Relaxed structures: Pnnm RuSb2(010) on P-4m2 InGaP2(100) [zincblende (110)]

5 cells of RuSb2(010) on 4 of InGaP2(100), with [100] along [001]; the film is strained by −0.4% and −4.2% in the plane and +1.8% along its normal. The learned potential PET-MAD placed the film on the substrate, for up to three pairs of terminations. DFT then relaxed up to 6 Å on each side of the interface, with the rest of the substrate held and the rest of the film rigid, and the same atoms of each slab alone.

The interface (24 Ga, 24 In, 48 P, 35 Ru and 70 Sb atoms), relaxed in r2SCAN+rVV10:
201
Lattice="0 5.7092 0 -15.9386 0 0 0 0 60.48" pbc="T T F"
P -13.952 3.951 7.164
P -9.967 3.951 7.164
P -5.983 3.951 7.164
P -1.998 3.951 7.164
In -11.96 5.305 7.73
In -7.976 5.305 7.73
In -3.991 5.305 7.73
In -0.006 5.305 7.73
P -11.953 1.534 9.303
P -7.969 1.534 9.303
P -3.984 1.534 9.303
P 0.001 1.534 9.303
Ga -13.944 2.845 9.274
Ga -9.96 2.845 9.274
Ga -5.975 2.845 9.274
Ga -1.99 2.845 9.274
P -13.947 4.134 11.303
P -9.962 4.134 11.303
P -5.978 4.134 11.303
P -1.993 4.134 11.303
In -11.953 5.697 11.335
In -7.968 5.697 11.335
In -3.984 5.697 11.335
In 0.001 5.697 11.335
P -11.954 1.548 13.304
P -7.969 1.548 13.304
P -3.985 1.548 13.304
P 0 1.548 13.304
Ga -13.946 2.855 13.304
Ga -9.962 2.855 13.304
Ga -5.977 2.855 13.304
Ga -1.992 2.855 13.304
In -11.954 0 15.297
In -7.969 0 15.297
In -3.985 0 15.297
In 0 0 15.297
P -13.946 4.161 15.297
P -9.962 4.161 15.297
P -5.977 4.161 15.297
P -1.992 4.161 15.297
P -11.954 1.548 17.289
P -7.969 1.548 17.289
P -3.985 1.548 17.289
P 0 1.548 17.289
Ga -13.946 2.855 17.289
Ga -9.962 2.855 17.289
Ga -5.977 2.855 17.289
Ga -1.992 2.855 17.289
In -11.954 0 19.281
In -7.969 0 19.281
In -3.985 0 19.281
In 0 0 19.281
P -13.946 4.161 19.281
P -9.962 4.161 19.281
P -5.977 4.161 19.281
P -1.992 4.161 19.281
P -11.954 1.548 21.273
P -7.969 1.548 21.273
P -3.985 1.548 21.273
P 0 1.548 21.273
Ga -13.946 2.855 21.273
Ga -9.962 2.855 21.273
Ga -5.977 2.855 21.273
Ga -1.992 2.855 21.273
In -11.954 0 23.266
In -7.969 0 23.266
In -3.985 0 23.266
In 0 0 23.266
P -13.946 4.161 23.266
P -9.962 4.161 23.266
P -5.977 4.161 23.266
P -1.992 4.161 23.266
Ga -9.986 2.828 25.21
Ga -5.981 2.834 25.181
Ga -1.976 2.824 25.203
P -15.927 1.499 25.346
P -7.978 1.548 25.281
P -3.985 1.549 25.278
Ga -13.947 2.838 25.254
P -11.97 1.495 25.352
P -9.924 4.209 27.112
P -5.981 4.23 27.051
P -2.043 4.208 27.099
In -4.013 0.072 27.346
P -13.953 4.104 27.279
In -7.949 0.071 27.351
In -0.029 5.693 27.449
In -11.94 5.696 27.468
Ga -5.976 2.869 28.904
Ga -9.777 2.857 28.987
Ga -2.183 2.855 28.969
Ga -13.986 2.651 29.182
P -7.847 1.556 29.442
P -4.105 1.554 29.438
P -0.266 1.531 29.534
P -11.719 1.547 29.555
Sb -15.406 4.603 30.909
Sb -12.415 4.615 30.884
Sb -5.959 4.612 30.911
Sb -2.629 4.614 30.945
Sb -9.285 4.62 30.954
Ru -7.613 0.746 31.748
Ru -4.3 0.742 31.745
Ru -10.895 0.77 31.839
Ru -1.011 0.756 31.826
Ru -13.914 0.768 31.996
Sb -9.185 2.563 32.833
Sb -5.954 2.558 32.798
Sb -2.721 2.558 32.827
Sb -15.492 2.626 32.893
Sb -12.352 2.642 32.889
Sb -7.546 5.469 34.23
Sb -4.36 5.468 34.229
Sb -13.923 5.468 34.305
Sb -10.73 5.477 34.258
Sb -1.177 5.474 34.256
Ru -9.137 3.63 35.238
Ru -5.953 3.624 35.224
Ru -2.768 3.628 35.236
Ru -15.528 3.645 35.27
Ru -12.319 3.647 35.271
Sb -13.924 1.803 36.226
Sb -10.736 1.803 36.226
Sb -7.548 1.803 36.226
Sb -4.36 1.803 36.226
Sb -1.173 1.803 36.226
Sb -15.516 4.658 37.659
Sb -12.328 4.658 37.659
Sb -9.141 4.658 37.659
Sb -5.953 4.658 37.659
Sb -2.765 4.658 37.659
Ru -13.922 0.787 38.647
Ru -10.735 0.787 38.647
Ru -7.547 0.787 38.647
Ru -4.359 0.787 38.647
Ru -1.171 0.787 38.647
Sb -15.516 2.625 39.634
Sb -12.329 2.625 39.634
Sb -9.141 2.625 39.634
Sb -5.953 2.625 39.634
Sb -2.765 2.625 39.634
Sb -13.924 5.479 41.067
Sb -10.736 5.479 41.067
Sb -7.548 5.479 41.067
Sb -4.36 5.479 41.067
Sb -1.173 5.479 41.067
Ru -15.518 3.641 42.055
Ru -12.33 3.641 42.055
Ru -9.142 3.641 42.055
Ru -5.954 3.641 42.055
Ru -2.767 3.641 42.055
Sb -13.924 1.803 43.041
Sb -10.736 1.803 43.041
Sb -7.548 1.803 43.041
Sb -4.36 1.803 43.041
Sb -1.173 1.803 43.041
Sb -15.516 4.658 44.475
Sb -12.328 4.658 44.475
Sb -9.141 4.658 44.475
Sb -5.953 4.658 44.475
Sb -2.765 4.658 44.475
Ru -13.922 0.787 45.462
Ru -10.735 0.787 45.462
Ru -7.547 0.787 45.462
Ru -4.359 0.787 45.462
Ru -1.171 0.787 45.462
Sb -15.516 2.625 46.45
Sb -12.329 2.625 46.45
Sb -9.141 2.625 46.45
Sb -5.953 2.625 46.45
Sb -2.765 2.625 46.45
Sb -13.924 5.479 47.882
Sb -10.736 5.479 47.882
Sb -7.548 5.479 47.882
Sb -4.36 5.479 47.882
Sb -1.173 5.479 47.882
Ru -15.52 3.65 48.872
Ru -12.332 3.65 48.872
Ru -9.144 3.65 48.872
Ru -5.957 3.65 48.872
Ru -2.769 3.65 48.872
Sb -13.925 1.812 49.833
Sb -10.737 1.812 49.833
Sb -7.549 1.812 49.833
Sb -4.361 1.812 49.833
Sb -1.174 1.812 49.833
Sb -15.513 4.667 51.33
Sb -12.326 4.667 51.33
Sb -9.138 4.667 51.33
Sb -5.95 4.667 51.33
Sb -2.762 4.667 51.33
Ru -13.921 0.866 52.155
Ru -10.733 0.866 52.155
Ru -7.545 0.866 52.155
Ru -4.357 0.866 52.155
Ru -1.17 0.866 52.155
Sb -15.517 2.611 53.373
Sb -12.329 2.611 53.373
Sb -9.141 2.611 53.373
Sb -5.954 2.611 53.373
Sb -2.766 2.611 53.373

The strained slab of Pnnm RuSb2(010) alone (35 Ru and 70 Sb atoms), relaxed in r2SCAN+rVV10:
105
Lattice="0 5.7092 0 -15.9386 0 0 0 0 35.84" pbc="T T F"
Sb -15.53 4.6 6.618
Sb -12.343 4.6 6.618
Sb -9.155 4.601 6.618
Sb -5.967 4.6 6.617
Sb -2.779 4.601 6.618
Ru -13.937 0.66 7.83
Ru -10.749 0.66 7.83
Ru -7.561 0.66 7.83
Ru -4.374 0.66 7.83
Ru -1.186 0.66 7.83
Sb -15.531 2.564 8.66
Sb -12.343 2.564 8.66
Sb -9.155 2.564 8.66
Sb -5.968 2.564 8.66
Sb -2.78 2.564 8.659
Sb -13.937 5.404 10.135
Sb -10.749 5.404 10.135
Sb -7.561 5.404 10.135
Sb -4.373 5.404 10.135
Sb -1.186 5.404 10.135
Ru -15.53 3.581 11.109
Ru -12.343 3.581 11.109
Ru -9.155 3.581 11.109
Ru -5.967 3.581 11.109
Ru -2.78 3.581 11.109
Sb -13.937 1.755 12.091
Sb -10.749 1.755 12.091
Sb -7.561 1.755 12.091
Sb -4.373 1.755 12.091
Sb -1.186 1.755 12.091
Sb -15.529 4.61 13.525
Sb -12.341 4.61 13.525
Sb -9.154 4.61 13.525
Sb -5.966 4.61 13.525
Sb -2.778 4.61 13.525
Ru -13.935 0.74 14.512
Ru -10.748 0.74 14.512
Ru -7.56 0.74 14.512
Ru -4.372 0.74 14.512
Ru -1.185 0.74 14.512
Sb -15.529 2.577 15.5
Sb -12.342 2.577 15.5
Sb -9.154 2.577 15.5
Sb -5.966 2.577 15.5
Sb -2.778 2.577 15.5
Sb -13.937 5.432 16.933
Sb -10.749 5.432 16.933
Sb -7.561 5.432 16.933
Sb -4.373 5.432 16.933
Sb -1.186 5.432 16.933
Ru -15.531 3.594 17.92
Ru -12.343 3.594 17.92
Ru -9.155 3.594 17.92
Ru -5.967 3.594 17.92
Ru -2.78 3.594 17.92
Sb -13.937 1.755 18.907
Sb -10.749 1.755 18.907
Sb -7.561 1.755 18.907
Sb -4.373 1.755 18.907
Sb -1.186 1.755 18.907
Sb -15.529 4.61 20.34
Sb -12.341 4.61 20.34
Sb -9.154 4.61 20.34
Sb -5.966 4.61 20.34
Sb -2.778 4.61 20.34
Ru -13.935 0.74 21.328
Ru -10.748 0.74 21.328
Ru -7.56 0.74 21.328
Ru -4.372 0.74 21.328
Ru -1.185 0.74 21.328
Sb -15.529 2.577 22.315
Sb -12.342 2.577 22.315
Sb -9.154 2.577 22.315
Sb -5.966 2.577 22.315
Sb -2.778 2.577 22.315
Sb -13.937 5.432 23.748
Sb -10.749 5.432 23.748
Sb -7.561 5.432 23.748
Sb -4.373 5.432 23.748
Sb -1.186 5.432 23.748
Ru -15.533 3.602 24.737
Ru -12.345 3.602 24.737
Ru -9.158 3.602 24.737
Ru -5.97 3.602 24.737
Ru -2.782 3.602 24.737
Sb -13.938 1.764 25.699
Sb -10.75 1.764 25.699
Sb -7.562 1.764 25.699
Sb -4.374 1.764 25.699
Sb -1.187 1.764 25.699
Sb -15.526 4.62 27.196
Sb -12.339 4.62 27.196
Sb -9.151 4.62 27.196
Sb -5.963 4.62 27.196
Sb -2.776 4.62 27.196
Ru -13.934 0.818 28.021
Ru -10.746 0.818 28.021
Ru -7.558 0.818 28.021
Ru -4.37 0.818 28.021
Ru -1.183 0.818 28.021
Sb -15.53 2.564 29.238
Sb -12.342 2.564 29.238
Sb -9.154 2.564 29.238
Sb -5.967 2.564 29.238
Sb -2.779 2.564 29.238

The interface (24 Ga, 24 In, 48 P, 35 Ru and 70 Sb atoms), relaxed in r2SCAN+rVV10:
201
Lattice="0 5.7092 0 -15.9386 0 0 0 0 60.48" pbc="T T F"
P -11.959 1.449 7.027
P -7.974 1.449 7.027
P -3.989 1.449 7.027
P -0.005 1.449 7.027
Ga -13.95 2.497 7.721
Ga -9.965 2.497 7.721
Ga -5.981 2.497 7.721
Ga -1.996 2.497 7.721
In -15.937 0.016 9.164
In -11.952 0.016 9.164
In -7.968 0.016 9.164
In -3.983 0.016 9.164
P -13.946 4.179 9.338
P -9.962 4.179 9.338
P -5.977 4.179 9.338
P -1.992 4.179 9.338
P -15.937 1.523 11.248
P -11.952 1.523 11.248
P -7.968 1.523 11.248
P -3.983 1.523 11.248
Ga -13.944 2.837 11.312
Ga -9.959 2.837 11.312
Ga -5.975 2.837 11.312
Ga -1.99 2.837 11.312
In -11.954 0 13.27
In -7.969 0 13.27
In -3.985 0 13.27
In 0 0 13.27
P -13.946 4.161 13.27
P -9.962 4.161 13.27
P -5.977 4.161 13.27
P -1.992 4.161 13.27
P -11.954 1.548 15.263
P -7.969 1.548 15.263
P -3.985 1.548 15.263
P 0 1.548 15.263
Ga -13.946 2.855 15.263
Ga -9.962 2.855 15.263
Ga -5.977 2.855 15.263
Ga -1.992 2.855 15.263
In -11.954 0 17.255
In -7.969 0 17.255
In -3.985 0 17.255
In 0 0 17.255
P -13.946 4.161 17.255
P -9.962 4.161 17.255
P -5.977 4.161 17.255
P -1.992 4.161 17.255
P -11.954 1.548 19.247
P -7.969 1.548 19.247
P -3.985 1.548 19.247
P 0 1.548 19.247
Ga -13.946 2.855 19.247
Ga -9.962 2.855 19.247
Ga -5.977 2.855 19.247
Ga -1.992 2.855 19.247
In -11.954 0 21.24
In -7.969 0 21.24
In -3.985 0 21.24
In 0 0 21.24
P -13.946 4.161 21.24
P -9.962 4.161 21.24
P -5.977 4.161 21.24
P -1.992 4.161 21.24
P -11.954 1.548 23.232
P -7.969 1.548 23.232
P -3.985 1.548 23.232
P 0 1.548 23.232
Ga -13.946 2.855 23.232
Ga -9.962 2.855 23.232
Ga -5.977 2.855 23.232
Ga -1.992 2.855 23.232
In -11.923 0.003 25.248
P -13.927 4.184 25.156
P -9.929 4.17 25.222
P -5.992 4.172 25.228
P -2.002 4.191 25.156
In -15.932 5.69 25.212
In -4.006 0.017 25.259
In -7.959 0.063 25.308
Ga -13.964 2.807 27.05
Ga -1.945 2.817 27.053
P -15.926 1.512 27.195
P -11.972 1.55 27.246
Ga -9.989 2.865 27.203
Ga -5.929 2.899 27.233
P -3.944 1.574 27.256
P -7.953 1.58 27.38
P -14.025 4.249 28.897
P -1.863 4.255 28.904
P -10.175 4.349 29.078
P -5.747 4.408 29.11
In -15.909 0.231 29.417
In -12.186 0.26 29.455
In -3.698 0.277 29.455
In -8.018 0.156 29.578
Sb -7.913 2.949 30.927
Sb -14.228 3.032 31.038
Sb -1.615 3.038 31.043
Sb -10.932 3.019 31.135
Sb -4.905 3.041 31.131
Ru -15.893 1.243 31.88
Ru -12.615 1.23 31.91
Ru -3.233 1.242 31.912
Ru -9.411 1.153 32.049
Ru -6.398 1.162 32.064
Sb -14.277 5.148 32.902
Sb -1.563 5.153 32.905
Sb -7.91 4.989 32.986
Sb -11.087 5.12 32.981
Sb -4.74 5.122 32.992
Sb -15.886 2.222 34.353
Sb -12.706 2.216 34.366
Sb -9.51 2.197 34.401
Sb -6.327 2.2 34.405
Sb -3.127 2.217 34.369
Ru -14.294 4.06 35.33
Ru -1.541 4.061 35.331
Ru -11.113 4.046 35.352
Ru -7.918 4.025 35.376
Ru -4.72 4.044 35.354
Sb -15.887 0.167 36.333
Sb -12.699 0.167 36.333
Sb -9.512 0.167 36.333
Sb -6.324 0.167 36.333
Sb -3.136 0.167 36.333
Sb -14.292 3.021 37.766
Sb -11.104 3.021 37.766
Sb -7.917 3.021 37.766
Sb -4.729 3.021 37.766
Sb -1.541 3.021 37.766
Ru -15.886 1.183 38.753
Ru -12.698 1.183 38.753
Ru -9.511 1.183 38.753
Ru -6.323 1.183 38.753
Ru -3.135 1.183 38.753
Sb -14.292 5.054 39.741
Sb -11.104 5.054 39.741
Sb -7.917 5.054 39.741
Sb -4.729 5.054 39.741
Sb -1.541 5.054 39.741
Sb -15.887 2.2 41.174
Sb -12.7 2.2 41.174
Sb -9.512 2.2 41.174
Sb -6.324 2.2 41.174
Sb -3.136 2.2 41.174
Ru -14.293 4.038 42.161
Ru -11.106 4.038 42.161
Ru -7.918 4.038 42.161
Ru -4.73 4.038 42.161
Ru -1.542 4.038 42.161
Sb -15.887 0.167 43.148
Sb -12.699 0.167 43.148
Sb -9.512 0.167 43.148
Sb -6.324 0.167 43.148
Sb -3.136 0.167 43.148
Sb -14.292 3.021 44.582
Sb -11.104 3.021 44.582
Sb -7.917 3.021 44.582
Sb -4.729 3.021 44.582
Sb -1.541 3.021 44.582
Ru -15.886 1.183 45.569
Ru -12.698 1.183 45.569
Ru -9.511 1.183 45.569
Ru -6.323 1.183 45.569
Ru -3.135 1.183 45.569
Sb -14.292 5.054 46.556
Sb -11.104 5.054 46.556
Sb -7.917 5.054 46.556
Sb -4.729 5.054 46.556
Sb -1.541 5.054 46.556
Sb -15.887 2.2 47.989
Sb -12.7 2.2 47.989
Sb -9.512 2.2 47.989
Sb -6.324 2.2 47.989
Sb -3.136 2.2 47.989
Ru -14.296 4.029 48.979
Ru -11.108 4.029 48.979
Ru -7.92 4.029 48.979
Ru -4.732 4.029 48.979
Ru -1.545 4.029 48.979
Sb -15.888 0.158 49.94
Sb -12.7 0.158 49.94
Sb -9.513 0.158 49.94
Sb -6.325 0.158 49.94
Sb -3.137 0.158 49.94
Sb -14.289 3.012 51.437
Sb -11.101 3.012 51.437
Sb -7.914 3.012 51.437
Sb -4.726 3.012 51.437
Sb -1.538 3.012 51.437
Ru -15.884 1.104 52.262
Ru -12.697 1.104 52.262
Ru -9.509 1.104 52.262
Ru -6.321 1.104 52.262
Ru -3.133 1.104 52.262
Sb -14.293 5.068 53.479
Sb -11.105 5.068 53.479
Sb -7.917 5.068 53.479
Sb -4.729 5.068 53.479
Sb -1.542 5.068 53.479
